Relaxed structures from a DFT study of (CH3)3CN adsorbed on W(110)

They can include metastable forms and reference structures, such as a clean host or a free molecule. Learned potentials proposed many of the starting structures, and made any amorphous part.

A slab (C4H9NW64), relaxed in rev-vdW-DF2 with the first 32 atoms held:
78
Lattice="10.9878 0 0 -3.6626 10.3594 0 0 0 25" pbc="T T F"
W 0 0 6
W 2.747 0 6
W 5.494 0 6
W 8.241 0 6
W -0.916 2.59 6
W 1.831 2.59 6
W 4.578 2.59 6
W 7.325 2.59 6
W -1.831 5.18 6
W 0.916 5.18 6
W 3.663 5.18 6
W 6.41 5.18 6
W -2.747 7.769 6
W 0 7.769 6
W 2.747 7.769 6
W 5.494 7.769 6
W 0.916 1.295 8.243
W 3.663 1.295 8.243
W 6.41 1.295 8.243
W 9.156 1.295 8.243
W 0 3.885 8.243
W 2.747 3.885 8.243
W 5.494 3.885 8.243
W 8.241 3.885 8.243
W -0.916 6.475 8.243
W 1.831 6.475 8.243
W 4.578 6.475 8.243
W 7.325 6.475 8.243
W -1.831 9.064 8.243
W 0.916 9.064 8.243
W 3.663 9.064 8.243
W 6.41 9.064 8.243
W 2.744 0.006 10.497
W 5.495 0.001 10.486
W 10.984 0.002 10.505
W -0.908 2.587 10.496
W 1.846 2.595 10.469
W 4.581 2.588 10.489
W 7.327 2.588 10.485
W -1.832 5.178 10.486
W 0.917 5.18 10.489
W 3.664 5.179 10.492
W 6.412 5.177 10.489
W -0.003 7.771 10.488
W 2.747 7.768 10.489
W 5.494 7.754 10.47
W 8.234 7.771 10.497
W 4.583 10.354 10.496
W 0.001 3.887 12.644
W 2.747 3.866 12.648
W 4.595 6.481 12.647
W 3.66 9.064 12.643
W 0.923 1.292 12.703
W 3.647 1.291 12.658
W 6.42 1.289 12.654
W 9.123 1.316 12.701
W 5.499 3.881 12.658
W 8.25 3.877 12.653
W -0.917 6.467 12.657
W 1.842 6.467 12.656
W 7.324 6.49 12.66
W -1.763 9.014 12.669
W 0.921 9.068 12.656
W 6.417 9.058 12.704
N 10.507 0.347 13.985
C 10.575 0.291 15.489
H -2.719 8.942 15.458
H 1.766 0.171 15.584
H 5.709 8.832 15.638
H 0.418 2.303 15.666
H 4.762 10.342 15.713
H 9.626 2.24 15.753
C -2.777 9.951 15.906
C -0.437 1.719 16.046
C 5.706 9.867 16.02
H -2.733 9.835 16.999
H -0.382 1.696 17.145
H 5.736 9.827 17.12

A slab (C4H9NW64), relaxed in rev-vdW-DF2 with the first 32 atoms held:
78
Lattice="10.9878 0 0 -3.6626 10.3594 0 0 0 25" pbc="T T F"
W 0 0 6
W 2.747 0 6
W 5.494 0 6
W 8.241 0 6
W -0.916 2.59 6
W 1.831 2.59 6
W 4.578 2.59 6
W 7.325 2.59 6
W -1.831 5.18 6
W 0.916 5.18 6
W 3.663 5.18 6
W 6.41 5.18 6
W -2.747 7.769 6
W 0 7.769 6
W 2.747 7.769 6
W 5.494 7.769 6
W 0.916 1.295 8.243
W 3.663 1.295 8.243
W 6.41 1.295 8.243
W 9.156 1.295 8.243
W 0 3.885 8.243
W 2.747 3.885 8.243
W 5.494 3.885 8.243
W 8.241 3.885 8.243
W -0.916 6.475 8.243
W 1.831 6.475 8.243
W 4.578 6.475 8.243
W 7.325 6.475 8.243
W -1.831 9.064 8.243
W 0.916 9.064 8.243
W 3.663 9.064 8.243
W 6.41 9.064 8.243
W 2.748 0.001 10.486
W 8.237 0.002 10.505
W 10.985 0.006 10.496
W -0.901 2.595 10.469
W 1.834 2.588 10.489
W 4.58 2.588 10.485
W 7.333 2.587 10.496
W -1.83 5.18 10.49
W 0.916 5.179 10.492
W 3.665 5.177 10.489
W 6.409 5.178 10.486
W 0 7.768 10.489
W 2.747 7.754 10.47
W 5.487 7.77 10.497
W 8.238 7.771 10.488
W 1.836 10.353 10.496
W 0 3.866 12.648
W 8.242 3.887 12.644
W 1.848 6.481 12.647
W 0.912 9.064 12.643
W 0.9 1.291 12.658
W 3.673 1.289 12.654
W 6.375 1.316 12.7
W 9.163 1.292 12.703
W 2.752 3.881 12.658
W 5.503 3.877 12.653
W -0.905 6.467 12.656
W 4.576 6.49 12.66
W 7.324 6.467 12.657
W 6.477 9.014 12.669
W -1.826 9.068 12.656
W 3.67 9.057 12.704
N 7.759 0.347 13.984
H 5.603 9.009 15.446
C 7.825 0.288 15.487
H 10.007 0.276 15.595
H 3.049 8.772 15.624
H 8.555 2.337 15.676
H 2.029 10.235 15.705
H 6.781 2.186 15.754
C 5.492 10.01 15.905
C 7.729 1.71 16.05
C 2.994 9.803 16.012
H 5.535 9.883 16.997
H 7.78 1.686 17.149
H 3.024 9.758 17.111

A slab (C4H9NW64), relaxed in rev-vdW-DF2 with the first 32 atoms held:
78
Lattice="10.9878 0 0 -3.6626 10.3594 0 0 0 25" pbc="T T F"
W 0 0 6
W 2.747 0 6
W 5.494 0 6
W 8.241 0 6
W -0.916 2.59 6
W 1.831 2.59 6
W 4.578 2.59 6
W 7.325 2.59 6
W -1.831 5.18 6
W 0.916 5.18 6
W 3.663 5.18 6
W 6.41 5.18 6
W -2.747 7.769 6
W 0 7.769 6
W 2.747 7.769 6
W 5.494 7.769 6
W 0.916 1.295 8.243
W 3.663 1.295 8.243
W 6.41 1.295 8.243
W 9.156 1.295 8.243
W 0 3.885 8.243
W 2.747 3.885 8.243
W 5.494 3.885 8.243
W 8.241 3.885 8.243
W -0.916 6.475 8.243
W 1.831 6.475 8.243
W 4.578 6.475 8.243
W 7.325 6.475 8.243
W -1.831 9.064 8.243
W 0.916 9.064 8.243
W 3.663 9.064 8.243
W 6.41 9.064 8.243
W 2.74 0.001 10.497
W 5.491 0.002 10.488
W -0.911 2.584 10.496
W 1.828 2.592 10.505
W 4.575 2.596 10.497
W 7.327 2.591 10.486
W -1.829 5.178 10.485
W 0.923 5.177 10.496
W 3.678 5.185 10.469
W 6.412 5.178 10.489
W -2.744 7.767 10.489
W 0 7.768 10.486
W 2.748 7.77 10.489
W 5.495 7.769 10.492
W 7.325 10.344 10.47
W 4.579 10.358 10.489
W 9.154 1.294 12.643
W 1.832 6.477 12.644
W 4.578 6.456 12.648
W 6.427 9.071 12.647
W 3.731 1.244 12.669
W 0.923 1.288 12.704
W 6.415 1.299 12.656
W -0.033 3.906 12.701
W 2.754 3.881 12.703
W 5.479 3.881 12.659
W 8.251 3.879 12.654
W -0.907 6.467 12.653
W 7.33 6.471 12.658
W -1.833 9.08 12.66
W 0.914 9.057 12.657
W 3.674 9.057 12.655
N 1.349 2.936 13.986
H 2.752 1.155 15.465
C 1.417 2.881 15.489
H 0.194 1.077 15.64
H 3.595 2.734 15.58
H -0.736 2.598 15.714
H 2.271 4.883 15.665
H 0.491 4.841 15.751
C 2.708 2.168 15.907
C 0.203 2.112 16.022
C 1.41 4.31 16.045
H 2.754 2.058 17.001
H 0.233 2.073 17.121
H 1.465 4.288 17.144
